Relaxed structures from a DFT study of interstitial H near the interface of pseudomorphic Al0.25Ga0.75N on GaN(0001)

They can include metastable forms and reference structures, such as a clean host or a free molecule. Learned potentials proposed many of the starting structures, and made any amorphous part.

A periodic cell (Al20Ga140HN160, charge -1), relaxed in r2SCAN:
321
Lattice="12.7344 0 0 0 11.0283 0 0 0 25.7721" pbc="T T T"
N 3.18 1.834 0.672
N 6.365 1.836 0.717
N 9.55 1.836 0.675
N 12.729 1.838 0.721
N 1.585 4.592 0.718
N 4.774 4.592 0.716
N 7.956 4.592 0.718
N 11.141 4.591 0.715
N 12.73 7.348 0.67
N 3.178 7.352 0.719
N 6.367 7.35 0.674
N 9.549 7.35 0.715
N 1.589 10.102 0.721
N 4.771 10.103 0.718
N 7.959 10.103 0.72
N 11.138 10.105 0.716
Ga 1.593 0.918 1.335
Ga 4.768 0.919 1.333
Ga 7.961 0.919 1.335
Ga 11.135 0.918 1.339
Ga 3.181 3.667 1.333
Ga 6.364 3.672 1.345
Ga 9.548 3.668 1.337
Ga 12.731 3.674 1.349
Ga 1.583 6.433 1.337
Ga 4.777 6.433 1.333
Ga 7.952 6.433 1.337
Ga 11.145 6.432 1.335
Ga 6.364 9.181 1.338
Ga 9.549 9.186 1.349
Ga 12.73 9.18 1.337
Ga 3.18 9.187 1.35
N 1.59 0.917 3.295
N 4.771 0.917 3.294
N 7.959 0.917 3.295
N 11.138 0.917 3.297
N 3.18 3.671 3.293
N 6.364 3.674 3.301
N 9.548 3.672 3.296
N 12.731 3.674 3.303
N 1.586 6.432 3.296
N 4.774 6.432 3.294
N 7.955 6.432 3.296
N 11.141 6.431 3.294
N 3.181 9.188 3.304
N 6.364 9.186 3.297
N 9.548 9.187 3.303
N 12.731 9.185 3.296
Ga 3.181 1.835 3.931
Ga 6.364 1.834 3.927
Ga 9.548 1.835 3.933
Ga 12.732 1.834 3.929
Ga 1.59 4.593 3.929
Ga 4.772 4.593 3.927
Ga 7.957 4.593 3.928
Ga 11.139 4.593 3.93
Ga 3.181 7.348 3.929
Ga 6.364 7.349 3.932
Ga 9.548 7.348 3.93
Ga 12.731 7.349 3.933
Ga 1.588 10.107 3.929
Ga 4.773 10.108 3.929
Ga 7.956 10.107 3.929
Ga 11.14 10.106 3.93
N 3.181 1.836 5.886
N 6.365 1.835 5.884
N 9.548 1.836 5.887
N 12.731 1.835 5.885
N 1.589 4.593 5.885
N 4.772 4.593 5.884
N 7.957 4.593 5.885
N 11.14 4.593 5.886
N 3.181 7.349 5.885
N 6.365 7.35 5.887
N 9.549 7.35 5.886
N 12.731 7.35 5.888
N 1.588 10.107 5.885
N 4.773 10.107 5.885
N 7.957 10.107 5.885
N 11.14 10.107 5.886
Ga 1.589 0.916 6.521
Ga 4.773 0.916 6.521
Ga 7.956 0.916 6.521
Ga 11.14 0.916 6.522
Ga 3.181 3.674 6.52
Ga 6.364 3.674 6.52
Ga 9.548 3.674 6.522
Ga 12.732 3.674 6.522
Ga 1.589 6.431 6.521
Ga 4.772 6.43 6.52
Ga 7.957 6.43 6.521
Ga 11.139 6.431 6.523
Ga 3.181 9.188 6.521
Ga 6.365 9.188 6.521
Ga 9.548 9.188 6.523
Ga 12.731 9.188 6.523
N 1.588 0.916 8.474
N 4.773 0.916 8.474
N 7.957 0.916 8.474
N 11.14 0.915 8.475
N 3.18 3.674 8.473
N 6.365 3.673 8.476
N 9.548 3.673 8.475
N 12.731 3.673 8.477
N 1.588 6.431 8.474
N 4.772 6.43 8.473
N 7.957 6.431 8.474
N 11.139 6.431 8.475
N 3.18 9.188 8.476
N 6.365 9.188 8.474
N 9.549 9.188 8.478
N 12.731 9.188 8.475
Ga 3.18 1.835 9.111
Ga 6.365 1.834 9.113
Ga 9.549 1.835 9.112
Ga 12.731 1.833 9.114
Ga 1.589 4.593 9.114
Ga 4.771 4.593 9.112
Ga 7.958 4.593 9.114
Ga 11.139 4.594 9.115
Ga 3.181 7.348 9.113
Ga 6.364 7.349 9.11
Ga 9.548 7.349 9.116
Ga 12.731 7.35 9.114
Ga 1.588 10.107 9.114
Ga 4.774 10.106 9.114
Ga 7.955 10.107 9.115
Ga 11.141 10.107 9.117
N 3.18 1.834 11.059
N 6.366 1.831 11.064
N 9.549 1.834 11.061
N 12.731 1.831 11.066
N 1.589 4.594 11.066
N 4.77 4.594 11.063
N 7.96 4.594 11.065
N 11.137 4.595 11.066
N 3.18 7.346 11.063
N 6.365 7.348 11.058
N 9.549 7.348 11.068
N 12.73 7.351 11.063
N 1.586 10.107 11.066
N 4.775 10.105 11.066
N 7.955 10.107 11.066
N 11.142 10.108 11.07
Ga 1.589 0.916 11.71
Ga 4.771 0.915 11.707
Ga 7.959 0.916 11.71
Ga 11.139 0.918 11.716
Ga 3.18 3.671 11.706
Ga 6.364 3.673 11.695
Ga 9.549 3.67 11.709
Ga 12.73 3.671 11.698
Ga 1.587 6.433 11.709
Ga 4.774 6.431 11.707
Ga 7.955 6.432 11.709
Ga 11.141 6.432 11.713
Ga 3.179 9.185 11.698
Ga 6.366 9.183 11.71
Ga 9.548 9.188 11.704
Ga 12.732 9.187 11.715
N 6.366 3.673 13.634
N 12.727 3.669 13.638
N 3.175 9.182 13.639
N 9.548 9.189 13.646
N 1.618 0.932 13.662
N 4.742 0.928 13.658
N 7.99 0.932 13.662
N 11.11 0.934 13.671
N 3.177 3.637 13.657
N 9.551 3.633 13.662
N 4.803 6.449 13.659
N 11.171 6.449 13.668
N 1.556 6.452 13.661
N 7.926 6.451 13.661
N 6.369 9.146 13.662
N 12.732 9.154 13.67
Ga 0.001 1.833 14.297
Al 3.18 1.833 14.267
Ga 6.365 1.833 14.282
Al 9.547 1.833 14.282
Ga 1.581 4.594 14.277
Ga 4.773 4.592 14.281
Ga 7.96 4.593 14.277
Ga 11.139 4.591 14.29
Ga 3.182 7.345 14.293
Al 6.363 7.345 14.278
Ga 9.547 7.351 14.292
Al 12.731 7.352 14.278
Ga 1.591 10.108 14.297
Ga 4.772 10.095 14.278
Ga 7.955 10.107 14.296
Ga 11.139 10.107 14.296
N 3.184 1.833 16.147
N 9.545 1.833 16.172
N 0.004 1.869 16.249
N 6.364 1.868 16.223
N 1.538 4.582 16.215
N 4.803 4.569 16.221
N 7.938 4.58 16.218
N 11.168 4.577 16.24
N 6.362 7.337 16.167
N 3.182 7.372 16.242
N 9.548 7.39 16.243
N 12.729 7.356 16.168
N 1.625 10.092 16.249
N 4.741 10.061 16.217
N 7.983 10.09 16.247
N 11.109 10.091 16.247
Ga 4.767 0.896 16.823
Ga 3.164 3.672 16.822
Al 6.376 3.676 16.821
Al 12.728 3.674 16.845
Al 3.182 9.175 16.848
Ga 1.617 0.93 16.881
Ga 7.948 0.926 16.876
Ga 11.135 0.924 16.86
Ga 9.546 3.665 16.852
Ga 1.579 6.432 16.851
Ga 4.779 6.412 16.874
Ga 7.95 6.43 16.852
Ga 11.146 6.437 16.853
Ga 0.001 9.187 16.858
Ga 6.362 9.168 16.853
Al 9.545 9.193 16.852
N 4.745 0.832 18.735
N 3.098 3.683 18.733
N 6.43 3.706 18.676
N 12.713 3.674 18.734
N 3.173 9.158 18.737
N 9.547 9.196 18.741
N 7.965 0.948 18.823
N 11.112 0.942 18.813
N 1.672 0.961 18.831
N 9.558 3.635 18.806
N 4.806 6.408 18.823
N 1.54 6.461 18.803
N 7.935 6.453 18.806
N 11.172 6.456 18.808
N 6.373 9.119 18.806
N 0.001 9.164 18.812
Ga 0.026 1.841 19.412
Al 9.534 1.833 19.412
Ga 6.259 1.891 19.442
Ga 4.771 4.462 19.442
Ga 1.56 4.599 19.396
Ga 7.961 4.59 19.401
Ga 11.143 4.589 19.412
Ga 3.188 7.327 19.411
Al 6.358 7.321 19.412
Ga 9.546 7.365 19.412
Al 12.73 7.362 19.41
Ga 1.615 10.124 19.412
Ga 4.768 10.067 19.396
Ga 7.949 10.117 19.411
Ga 11.134 10.112 19.413
Al 3.318 1.91 19.454
H 4.752 2.738 20.053
N 9.553 1.832 21.305
N 12.728 7.346 21.302
N 6.367 7.353 21.306
N 3.139 1.809 21.362
N 6.402 1.848 21.426
N 12.724 1.871 21.375
N 1.555 4.571 21.367
N 4.804 4.615 21.427
N 7.921 4.569 21.37
N 11.171 4.571 21.373
N 3.175 7.392 21.375
N 9.548 7.383 21.373
N 1.614 10.08 21.376
N 4.739 10.085 21.367
N 7.995 10.079 21.374
N 11.106 10.085 21.375
Ga 1.576 0.908 21.988
Ga 4.766 0.926 21.976
Ga 7.977 0.908 21.985
Ga 11.133 0.92 21.971
Al -0.001 3.67 21.971
Ga 3.188 3.66 21.977
Al 6.357 3.667 21.981
Ga 9.543 3.662 21.97
Ga 1.584 6.429 21.969
Ga 7.946 6.429 21.97
Ga 11.145 6.43 21.97
Ga 4.777 6.45 21.985
Al 3.178 9.19 21.971
Ga 6.365 9.183 21.968
Al 9.548 9.182 21.973
Ga 12.731 9.175 21.971
N 4.737 0.932 23.945
N 11.104 0.934 23.935
N 3.177 3.633 23.945
N 9.547 3.63 23.934
N 6.366 3.673 23.881
N 12.731 3.671 23.87
N 1.553 6.449 23.933
N 7.921 6.449 23.934
N 11.174 6.448 23.933
N 6.366 9.148 23.934
N 12.729 9.143 23.934
N 3.178 9.189 23.871
N 9.549 9.183 23.871
N 1.612 0.929 23.953
N 8.002 0.928 23.951
N 4.806 6.462 23.951
Al 3.177 1.832 24.538
Ga 6.368 1.835 24.527
Al 9.55 1.833 24.545
Ga 12.728 1.838 24.536
Ga 1.585 4.589 24.531
Ga 4.775 4.594 24.527
Ga 7.952 4.589 24.532
Ga 11.143 4.588 24.529
Al 12.731 7.346 24.539
Ga 3.178 7.356 24.533
Al 6.365 7.352 24.544
Ga 9.548 7.35 24.529
Ga 1.589 10.1 24.535
Ga 4.769 10.103 24.531
Ga 7.962 10.1 24.535
Ga 11.136 10.103 24.53

A periodic cell (Al20Ga140HN160, net moment 1 μB), relaxed in r2SCAN:
321
Lattice="12.7344 0 0 0 11.0283 0 0 0 25.7721" pbc="T T T"
N 3.179 1.839 0.669
N 6.363 1.841 0.713
N 9.548 1.839 0.669
N 12.73 1.841 0.713
N 1.586 4.595 0.713
N 4.772 4.595 0.714
N 7.954 4.595 0.714
N 11.14 4.595 0.713
N 3.179 7.354 0.714
N 6.363 7.352 0.669
N 9.547 7.354 0.714
N 12.73 7.353 0.668
N 1.589 10.109 0.714
N 4.769 10.109 0.713
N 7.957 10.109 0.713
N 11.138 10.109 0.714
Ga 1.592 0.923 1.339
Ga 4.766 0.923 1.338
Ga 7.96 0.923 1.338
Ga 11.134 0.923 1.339
Ga 3.179 3.671 1.339
Ga 6.363 3.677 1.35
Ga 9.547 3.671 1.339
Ga 12.73 3.677 1.349
Ga 1.582 6.436 1.338
Ga 4.776 6.437 1.339
Ga 7.95 6.437 1.339
Ga 11.144 6.436 1.339
Ga 3.179 9.191 1.35
Ga 6.363 9.185 1.338
Ga 12.73 9.185 1.339
Ga 9.547 9.191 1.35
N 1.589 0.921 3.294
N 4.769 0.921 3.293
N 7.956 0.921 3.293
N 11.136 0.921 3.294
N 3.179 3.675 3.294
N 6.363 3.677 3.301
N 9.546 3.675 3.294
N 12.73 3.677 3.301
N 1.585 6.435 3.294
N 4.773 6.435 3.294
N 7.953 6.435 3.295
N 11.14 6.435 3.294
N 3.179 9.191 3.301
N 6.363 9.189 3.293
N 9.546 9.191 3.301
N 12.73 9.188 3.294
Ga 3.179 1.839 3.934
Ga 6.363 1.838 3.931
Ga 9.546 1.839 3.934
Ga 12.73 1.838 3.931
Ga 1.588 4.596 3.931
Ga 4.77 4.596 3.931
Ga 7.955 4.596 3.931
Ga 11.138 4.596 3.931
Ga 3.179 7.352 3.931
Ga 6.363 7.353 3.935
Ga 9.547 7.352 3.931
Ga 12.73 7.353 3.935
Ga 1.587 10.11 3.931
Ga 4.772 10.11 3.931
Ga 7.954 10.11 3.931
Ga 11.139 10.11 3.931
N 3.179 1.839 5.888
N 6.363 1.838 5.886
N 9.546 1.839 5.888
N 12.73 1.838 5.886
N 1.588 4.596 5.886
N 4.771 4.596 5.886
N 7.955 4.596 5.886
N 11.138 4.596 5.886
N 3.179 7.353 5.886
N 6.363 7.353 5.888
N 9.547 7.353 5.886
N 12.73 7.353 5.888
N 1.587 10.11 5.886
N 4.771 10.11 5.886
N 7.954 10.11 5.886
N 11.139 10.11 5.886
Ga 1.587 0.919 6.523
Ga 4.771 0.919 6.523
Ga 7.954 0.919 6.523
Ga 11.139 0.919 6.523
Ga 3.179 3.677 6.523
Ga 6.363 3.677 6.522
Ga 9.546 3.677 6.523
Ga 12.73 3.677 6.523
Ga 1.588 6.434 6.523
Ga 4.771 6.434 6.523
Ga 7.955 6.434 6.523
Ga 11.138 6.434 6.523
Ga 3.179 9.191 6.523
Ga 6.363 9.191 6.523
Ga 9.546 9.191 6.523
Ga 12.73 9.191 6.523
N 1.587 0.919 8.477
N 4.771 0.919 8.477
N 7.954 0.919 8.477
N 11.138 0.919 8.477
N 3.179 3.677 8.477
N 6.363 3.677 8.479
N 9.546 3.677 8.477
N 12.73 3.677 8.479
N 1.587 6.434 8.477
N 4.771 6.434 8.477
N 7.955 6.434 8.477
N 11.138 6.434 8.477
N 3.179 9.191 8.479
N 6.363 9.191 8.477
N 9.546 9.191 8.479
N 12.73 9.191 8.477
Ga 3.179 1.839 9.112
Ga 6.363 1.838 9.114
Ga 9.547 1.839 9.112
Ga 12.73 1.838 9.114
Ga 1.588 4.596 9.114
Ga 4.77 4.596 9.114
Ga 7.956 4.596 9.114
Ga 11.137 4.597 9.114
Ga 3.179 7.352 9.114
Ga 6.363 7.353 9.112
Ga 9.547 7.352 9.114
Ga 12.73 7.353 9.113
Ga 1.586 10.11 9.114
Ga 4.772 10.11 9.114
Ga 7.954 10.11 9.114
Ga 11.139 10.11 9.114
N 3.179 1.839 11.064
N 6.363 1.836 11.069
N 9.547 1.839 11.064
N 12.73 1.837 11.069
N 1.589 4.597 11.07
N 4.769 4.597 11.069
N 7.957 4.597 11.069
N 11.136 4.598 11.07
N 3.179 7.35 11.069
N 6.363 7.352 11.064
N 9.547 7.35 11.069
N 12.73 7.353 11.065
N 1.585 10.111 11.069
N 4.773 10.111 11.069
N 7.953 10.111 11.069
N 11.141 10.111 11.069
Ga 1.589 0.92 11.708
Ga 4.769 0.921 11.707
Ga 7.957 0.921 11.707
Ga 11.137 0.92 11.708
Ga 3.179 3.676 11.708
Ga 6.363 3.677 11.696
Ga 9.547 3.676 11.708
Ga 12.73 3.677 11.698
Ga 1.586 6.435 11.709
Ga 4.772 6.434 11.708
Ga 7.954 6.434 11.708
Ga 11.14 6.435 11.709
Ga 3.179 9.191 11.697
Ga 6.363 9.189 11.707
Ga 9.547 9.191 11.697
Ga 12.73 9.189 11.709
N 6.363 3.678 13.643
N 12.73 3.677 13.645
N 3.178 9.19 13.643
N 9.547 9.19 13.643
N 1.617 0.937 13.667
N 4.739 0.938 13.666
N 7.987 0.938 13.666
N 11.109 0.937 13.666
N 3.179 3.642 13.666
N 9.547 3.642 13.666
N 1.556 6.452 13.669
N 4.801 6.451 13.667
N 7.925 6.451 13.667
N 11.17 6.452 13.669
N 6.363 9.154 13.666
N 12.73 9.155 13.669
Al 3.178 1.84 14.268
Ga 6.363 1.84 14.281
Al 9.549 1.84 14.268
Ga 12.73 1.839 14.285
Ga 1.587 4.596 14.285
Ga 4.771 4.595 14.285
Ga 7.955 4.595 14.285
Ga 11.139 4.596 14.285
Ga 3.18 7.353 14.285
Al 6.363 7.35 14.268
Ga 9.547 7.353 14.285
Al 12.73 7.353 14.273
Ga 1.588 10.11 14.285
Ga 4.77 10.109 14.281
Ga 7.956 10.109 14.281
Ga 11.138 10.11 14.285
N 3.175 1.841 16.16
N 9.552 1.841 16.16
N 6.364 1.875 16.235
N 12.731 1.875 16.241
N 1.556 4.579 16.241
N 4.802 4.576 16.241
N 7.924 4.576 16.241
N 11.17 4.58 16.241
N 6.364 7.346 16.16
N 3.18 7.389 16.242
N 9.546 7.389 16.242
N 12.731 7.354 16.167
N 1.619 10.092 16.242
N 4.74 10.091 16.236
N 7.986 10.092 16.236
N 11.107 10.092 16.242
Ga 1.593 0.924 16.845
Ga 4.762 0.925 16.832
Ga 7.965 0.925 16.832
Ga 11.133 0.924 16.845
Ga 3.179 3.67 16.845
Al 6.363 3.675 16.842
Ga 9.548 3.67 16.845
Al 12.73 3.678 16.842
Ga 1.582 6.438 16.846
Ga 4.778 6.436 16.846
Ga 7.949 6.436 16.846
Ga 11.145 6.439 16.847
Al 3.181 9.191 16.842
Ga 6.363 9.179 16.833
Al 9.545 9.191 16.842
Ga 12.73 9.185 16.847
N 6.363 3.673 18.735
N 12.73 3.678 18.734
N 3.182 9.192 18.735
N 9.544 9.192 18.735
N 1.617 0.939 18.803
N 11.11 0.939 18.803
N 4.716 0.951 18.78
N 8.012 0.952 18.78
N 3.176 3.642 18.803
N 9.551 3.642 18.803
N 4.803 6.447 18.803
N 7.924 6.447 18.803
N 1.554 6.455 18.804
N 11.172 6.456 18.804
N 6.363 9.126 18.78
N 12.73 9.154 18.804
Al 3.172 1.843 19.405
Ga 6.364 1.837 19.405
Al 9.556 1.843 19.405
Ga 12.731 1.847 19.409
Ga 1.581 4.595 19.409
Ga 4.776 4.589 19.409
Ga 7.951 4.588 19.409
Ga 11.146 4.596 19.409
Al 6.364 7.342 19.405
Ga 3.181 7.36 19.409
Ga 9.546 7.36 19.409
Al 12.731 7.355 19.408
Ga 1.594 10.107 19.409
Ga 4.772 10.11 19.404
Ga 7.953 10.111 19.405
Ga 11.132 10.107 19.409
H 6.363 0.001 20.221
N 3.179 1.839 21.296
N 9.548 1.839 21.296
N 6.364 7.353 21.296
N 12.731 7.352 21.298
N 6.364 1.895 21.386
N 12.731 1.877 21.367
N 1.554 4.576 21.367
N 4.803 4.58 21.368
N 7.924 4.58 21.368
N 11.173 4.576 21.367
N 3.177 7.389 21.367
N 9.551 7.389 21.367
N 1.618 10.091 21.367
N 4.724 10.082 21.386
N 8.004 10.082 21.387
N 11.109 10.091 21.367
Ga 1.594 0.923 21.972
Ga 4.76 0.927 21.98
Ga 7.967 0.926 21.981
Ga 11.133 0.923 21.972
Ga 3.179 3.67 21.972
Al 6.364 3.692 21.98
Ga 9.547 3.67 21.972
Al 12.73 3.676 21.973
Ga 1.58 6.435 21.972
Ga 4.776 6.44 21.972
Ga 7.951 6.44 21.972
Ga 11.147 6.435 21.972
Al 3.167 9.184 21.979
Ga 6.364 9.178 21.98
Al 9.56 9.184 21.98
Ga 12.731 9.183 21.972
N 1.623 0.94 23.929
N 4.736 0.94 23.934
N 7.991 0.941 23.934
N 11.104 0.94 23.929
N 3.179 3.637 23.929
N 9.547 3.636 23.929
N 6.363 3.682 23.871
N 12.73 3.676 23.866
N 1.553 6.453 23.929
N 4.806 6.455 23.929
N 7.921 6.455 23.93
N 11.174 6.453 23.929
N 6.363 9.15 23.934
N 3.176 9.189 23.871
N 9.551 9.189 23.871
N 12.73 9.15 23.929
Al 3.179 1.839 24.543
Ga 6.364 1.845 24.533
Al 9.548 1.839 24.543
Ga 12.731 1.843 24.532
Ga 1.583 4.593 24.532
Ga 4.774 4.595 24.534
Ga 7.953 4.595 24.535
Ga 11.143 4.593 24.532
Ga 3.179 7.356 24.535
Al 6.364 7.352 24.543
Ga 9.548 7.356 24.535
Al 12.731 7.352 24.541
Ga 1.59 10.108 24.535
Ga 4.766 10.107 24.533
Ga 7.961 10.107 24.533
Ga 11.137 10.108 24.535

A periodic cell (Al20Ga140HN160, charge +1), relaxed in HSE06:
321
Lattice="12.7344 0 0 0 11.0283 0 0 0 25.7721" pbc="T T T"
N 3.179 1.841 0.683
N 6.366 1.841 0.73
N 9.552 1.841 0.683
N 12.733 1.841 0.715
N 1.588 4.595 0.715
N 4.772 4.597 0.729
N 7.959 4.597 0.729
N 11.143 4.595 0.715
N 3.182 7.355 0.716
N 6.366 7.352 0.674
N 9.55 7.355 0.716
N 12.733 7.353 0.669
N 1.592 10.109 0.715
N 4.772 10.105 0.728
N 7.959 10.105 0.728
N 11.139 10.109 0.715
Ga 1.592 0.922 1.347
Ga 11.139 0.922 1.347
Ga 1.584 6.437 1.342
Ga 4.777 6.44 1.349
Ga 7.954 6.44 1.349
Ga 11.147 6.437 1.342
Ga 12.733 9.185 1.341
Ga 4.766 0.922 1.351
Ga 7.964 0.922 1.351
Ga 3.178 3.673 1.352
Ga 6.365 3.679 1.364
Ga 9.553 3.673 1.352
Ga 12.733 3.677 1.356
Ga 3.179 9.189 1.36
Ga 6.365 9.182 1.353
Ga 9.552 9.189 1.36
N 1.591 0.92 3.3
N 4.771 0.92 3.303
N 7.96 0.92 3.304
N 11.14 0.92 3.3
N 3.181 3.675 3.303
N 6.365 3.677 3.311
N 9.55 3.675 3.303
N 12.733 3.676 3.305
N 1.588 6.434 3.297
N 4.775 6.436 3.302
N 7.955 6.436 3.302
N 11.143 6.434 3.297
N 3.181 9.19 3.308
N 6.365 9.188 3.304
N 9.55 9.19 3.308
N 12.732 9.189 3.296
Ga 3.181 1.838 3.942
Ga 6.365 1.837 3.939
Ga 9.55 1.838 3.942
Ga 12.733 1.838 3.937
Ga 1.59 4.597 3.937
Ga 4.772 4.597 3.939
Ga 7.959 4.597 3.939
Ga 11.141 4.597 3.937
Ga 3.181 7.351 3.937
Ga 6.365 7.352 3.944
Ga 9.55 7.351 3.937
Ga 12.733 7.353 3.936
Ga 1.588 10.11 3.936
Ga 4.774 10.11 3.939
Ga 7.957 10.11 3.939
Ga 11.143 10.11 3.936
N 3.182 1.838 5.895
N 6.366 1.838 5.894
N 9.549 1.838 5.895
N 12.733 1.838 5.892
N 1.591 4.596 5.891
N 4.774 4.595 5.894
N 7.958 4.595 5.894
N 11.141 4.596 5.891
N 3.182 7.352 5.892
N 6.366 7.352 5.897
N 9.549 7.352 5.892
N 12.733 7.352 5.89
N 1.59 10.11 5.891
N 4.774 10.11 5.894
N 7.957 10.11 5.894
N 11.141 10.11 5.891
Ga 1.59 0.919 6.525
Ga 4.774 0.919 6.527
Ga 7.957 0.919 6.527
Ga 11.141 0.919 6.525
Ga 3.182 3.677 6.526
Ga 6.365 3.676 6.527
Ga 9.549 3.677 6.527
Ga 12.733 3.676 6.524
Ga 1.59 6.433 6.523
Ga 4.773 6.433 6.526
Ga 7.958 6.433 6.526
Ga 11.141 6.433 6.523
Ga 3.182 9.19 6.525
Ga 6.365 9.191 6.527
Ga 9.549 9.19 6.525
Ga 12.733 9.19 6.523
N 1.59 0.919 8.482
N 4.775 0.919 8.485
N 7.956 0.919 8.485
N 11.14 0.919 8.482
N 3.182 3.676 8.484
N 6.365 3.675 8.487
N 9.549 3.676 8.484
N 12.732 3.676 8.481
N 1.589 6.433 8.479
N 4.773 6.432 8.482
N 7.958 6.432 8.482
N 11.141 6.433 8.479
N 3.182 9.19 8.484
N 6.365 9.192 8.484
N 9.548 9.19 8.484
N 12.732 9.19 8.479
Ga 3.182 1.837 9.112
Ga 6.365 1.837 9.117
Ga 9.549 1.837 9.112
Ga 12.733 1.838 9.11
Ga 1.59 4.596 9.111
Ga 4.773 4.595 9.115
Ga 7.958 4.595 9.115
Ga 11.141 4.596 9.111
Ga 3.181 7.35 9.11
Ga 6.365 7.351 9.107
Ga 9.55 7.35 9.11
Ga 12.733 7.352 9.109
Ga 1.588 10.109 9.11
Ga 4.774 10.111 9.114
Ga 7.957 10.111 9.114
Ga 11.143 10.109 9.11
N 3.183 1.836 11.072
N 6.365 1.835 11.083
N 9.548 1.836 11.072
N 12.733 1.837 11.069
N 1.591 4.597 11.069
N 4.774 4.595 11.078
N 7.957 4.595 11.078
N 11.14 4.597 11.069
N 3.18 7.348 11.069
N 9.551 7.348 11.069
N 6.366 7.351 11.062
N 12.733 7.352 11.066
N 1.586 10.109 11.069
N 4.775 10.112 11.077
N 7.956 10.112 11.077
N 11.145 10.109 11.069
Ga 1.588 0.917 11.698
Ga 4.772 0.92 11.708
Ga 7.959 0.92 11.709
Ga 11.143 0.917 11.698
Ga 3.178 3.676 11.697
Ga 6.365 3.675 11.699
Ga 9.553 3.676 11.697
Ga 12.733 3.676 11.691
Ga 1.587 6.434 11.703
Ga 4.774 6.438 11.698
Ga 7.956 6.438 11.698
Ga 11.144 6.434 11.703
Ga 3.177 9.188 11.687
Ga 6.365 9.184 11.695
Ga 9.554 9.188 11.687
Ga 12.732 9.186 11.704
N 12.732 3.675 13.643
N 3.175 9.187 13.638
N 9.556 9.187 13.638
N 1.615 0.933 13.661
N 4.746 0.937 13.691
N 7.985 0.937 13.691
N 11.115 0.933 13.661
N 3.175 3.644 13.659
N 9.555 3.644 13.66
N 6.365 3.673 13.668
N 1.558 6.45 13.667
N 11.173 6.45 13.667
N 4.802 6.456 13.662
N 7.929 6.456 13.662
N 6.365 9.149 13.659
N 12.732 9.154 13.668
Al 3.166 1.844 14.247
Al 9.565 1.845 14.247
Ga 6.365 1.839 14.285
Ga 12.733 1.84 14.276
Ga 1.583 4.596 14.279
Ga 4.759 4.604 14.26
Ga 7.971 4.604 14.26
Ga 11.147 4.596 14.279
Al 6.365 7.348 14.263
Ga 3.176 7.352 14.277
Ga 9.554 7.352 14.277
Al 12.733 7.352 14.267
Ga 1.588 10.108 14.278
Ga 4.769 10.088 14.257
Ga 7.962 10.089 14.257
Ga 11.142 10.107 14.278
N 3.153 1.85 16.142
N 9.578 1.85 16.142
N 12.733 1.876 16.237
N 1.557 4.578 16.239
N 4.783 4.596 16.217
N 7.948 4.596 16.217
N 11.174 4.578 16.239
N 6.366 7.349 16.163
N 3.175 7.385 16.238
N 9.557 7.385 16.238
N 12.733 7.353 16.166
N 1.619 10.094 16.24
N 4.736 10.061 16.217
N 7.994 10.061 16.217
N 11.111 10.093 16.24
N 6.365 1.872 16.337
Ga 1.58 0.921 16.843
Ga 4.676 0.871 16.752
Ga 8.055 0.871 16.752
Ga 11.15 0.921 16.843
Ga 3.174 3.675 16.838
Ga 9.557 3.675 16.838
Al 12.732 3.677 16.839
Al 6.365 3.767 16.761
Ga 1.578 6.435 16.844
Ga 4.772 6.45 16.842
Ga 7.959 6.45 16.842
Ga 11.153 6.435 16.844
Al 3.168 9.177 16.838
Ga 6.365 9.173 16.837
Al 9.562 9.177 16.838
Ga 12.732 9.18 16.843
N 4.713 0.92 18.744
N 8.018 0.921 18.744
Ga 6.366 1.837 18.658
N 6.365 3.724 18.673
N 12.732 3.676 18.733
N 3.184 9.192 18.732
N 9.547 9.192 18.732
N 1.625 0.939 18.802
N 11.106 0.939 18.802
N 3.187 3.637 18.798
N 9.544 3.637 18.798
N 1.558 6.451 18.802
N 4.806 6.451 18.801
N 7.925 6.451 18.801
N 11.173 6.451 18.802
N 6.365 9.156 18.797
N 12.732 9.153 18.802
Al 3.178 1.843 19.406
Al 9.553 1.843 19.406
Ga 12.733 1.847 19.41
Ga 1.581 4.592 19.409
Ga 4.772 4.595 19.411
Ga 7.959 4.595 19.412
Ga 11.149 4.592 19.409
Ga 3.179 7.359 19.409
Al 6.366 7.351 19.407
Ga 9.552 7.359 19.409
Al 12.733 7.352 19.408
Ga 1.595 10.105 19.41
Ga 4.768 10.096 19.409
Ga 7.963 10.097 19.409
Ga 11.136 10.105 19.41
H 6.364 1.85 20.602
N 3.19 1.835 21.296
N 9.542 1.835 21.296
N 6.366 7.357 21.297
N 12.733 7.351 21.297
N 12.733 1.877 21.365
N 1.561 4.574 21.366
N 4.812 4.575 21.367
N 7.919 4.575 21.367
N 11.17 4.574 21.366
N 3.182 7.389 21.365
N 9.55 7.389 21.365
N 1.623 10.092 21.366
N 4.741 10.095 21.365
N 7.99 10.095 21.365
N 11.108 10.091 21.366
N 6.365 1.873 21.607
Ga 1.592 0.923 21.976
Ga 4.713 0.893 22.039
Ga 8.018 0.893 22.038
Ga 11.139 0.923 21.976
Ga 3.182 3.668 21.982
Al 6.365 3.735 22.041
Ga 9.549 3.667 21.982
Al 12.732 3.677 21.976
Ga 1.581 6.436 21.975
Ga 4.779 6.445 21.977
Ga 7.952 6.445 21.977
Ga 11.15 6.436 21.975
Al 3.177 9.186 21.977
Ga 6.365 9.182 21.983
Al 9.554 9.186 21.977
Ga 12.732 9.18 21.975
N 1.625 0.941 23.929
N 11.106 0.941 23.929
N 3.184 3.636 23.934
N 9.547 3.636 23.934
N 6.365 3.689 23.91
N 12.732 3.677 23.866
N 1.556 6.453 23.928
N 4.807 6.454 23.93
N 7.924 6.454 23.93
N 11.175 6.453 23.928
N 3.183 9.191 23.867
N 6.365 9.153 23.934
N 9.548 9.191 23.867
N 12.732 9.152 23.928
N 4.731 0.934 23.969
N 8 0.934 23.969
Ga 12.733 1.845 24.538
Ga 1.584 4.594 24.538
Ga 11.147 4.594 24.538
Ga 3.179 7.358 24.539
Al 6.366 7.352 24.55
Ga 9.552 7.358 24.539
Al 12.733 7.353 24.545
Ga 1.594 10.108 24.538
Ga 11.137 10.107 24.538
Al 3.174 1.841 24.565
Ga 6.366 1.845 24.561
Al 9.558 1.841 24.565
Ga 4.77 4.601 24.558
Ga 7.961 4.601 24.558
Ga 4.767 10.097 24.558
Ga 7.964 10.097 24.558
